Relaxed point defects in Zr7N8 (P-1)

Each is one defect in a periodic cell, named by the atoms that it adds and removes. Nearby atoms may have rearranged, and its site needn't be the most stable one. Unless it was free, the lattice is the bulk crystal's, which may come from another functional.

Si in place of one N atom (N39SiZr35), relaxed in r2SCAN:
75
Lattice="4.6391 -5.8349 6.1711 7.4571 0.3177 -6.1756 0.8671 4.8729 12.3487" pbc="T T T"
N 4.563 0.851 -1.87
N 7.517 -0.679 -1.047
Zr 8.28 1.411 -0.832
N 10.221 -2.093 -0.491
Zr 5.601 0.001 0.007
N 7.452 -3.46 0.404
N 6.481 2.059 0.398
Zr 2.906 -1.401 0.815
Zr 8.546 -1.393 0.847
N 10.156 -4.91 1.029
N 3.671 0.661 1.062
N 9.175 0.705 1.056
Zr 11.145 -3.034 1.561
Zr 5.603 -2.843 1.583
N 6.621 -0.853 1.862
N 1.028 -0.847 1.861
Zr 8.327 -4.335 2.33
Zr 1.802 1.188 2.314
Zr 7.394 1.179 2.328
N 9.187 -2.365 2.729
N 3.688 -2.312 2.683
N 8.329 3.194 2.693
N 6.524 -3.544 3.475
N 5.602 1.986 3.464
Zr 1.854 -1.513 3.826
Zr 7.438 -1.511 3.857
N 2.665 0.534 4.237
N 8.271 0.518 4.291
Zr 4.617 -3.006 4.572
Zr 10.22 -2.992 4.565
Zr 3.697 2.553 4.572
N 5.613 -0.986 5.064
N 11.165 -0.991 5.184
Zr 6.398 1.096 5.346
Zr 7.334 -4.408 5.358
N 8.357 -2.372 5.783
N 7.426 3.134 5.755
Zr 3.714 -0.287 5.993
Zr 9.249 -0.331 6.192
N 4.629 1.772 6.528
N 5.554 -3.806 6.551
Zr 6.513 -1.74 7.019
Zr 5.636 3.765 6.984
N 7.385 0.359 7.23
Zr 9.265 -3.162 7.759
Zr 2.788 2.318 7.771
Zr 8.355 2.352 7.751
N 10.283 -1.169 8.061
Si 4.07 -0.972 8.374
Zr 5.626 0.941 8.499
Zr 11.101 0.858 8.481
N 7.387 -2.632 8.862
N 6.477 2.955 8.883
N 9.291 1.659 9.633
N 4.645 -3.922 9.667
N 3.702 1.74 9.692
Zr 11.155 -1.832 10.006
Zr 4.659 3.686 10.021
Zr 5.652 -1.86 10.091
N 11.95 0.19 10.444
N 6.432 0.218 10.504
Zr 1.813 2.205 10.758
Zr 7.395 2.219 10.774
N 9.312 -1.307 11.26
N 2.794 4.21 11.287
Zr 4.523 0.759 11.509
Zr 10.072 0.76 11.496
N 6.518 -2.715 12
N 5.543 2.818 11.954
Zr 0.887 4.857 12.32
Zr 7.383 -0.641 12.353
N 2.748 1.404 12.735
Zr 4.7 -2.063 13.164
N 5.482 0.029 13.409
N 8.41 -1.502 14.223
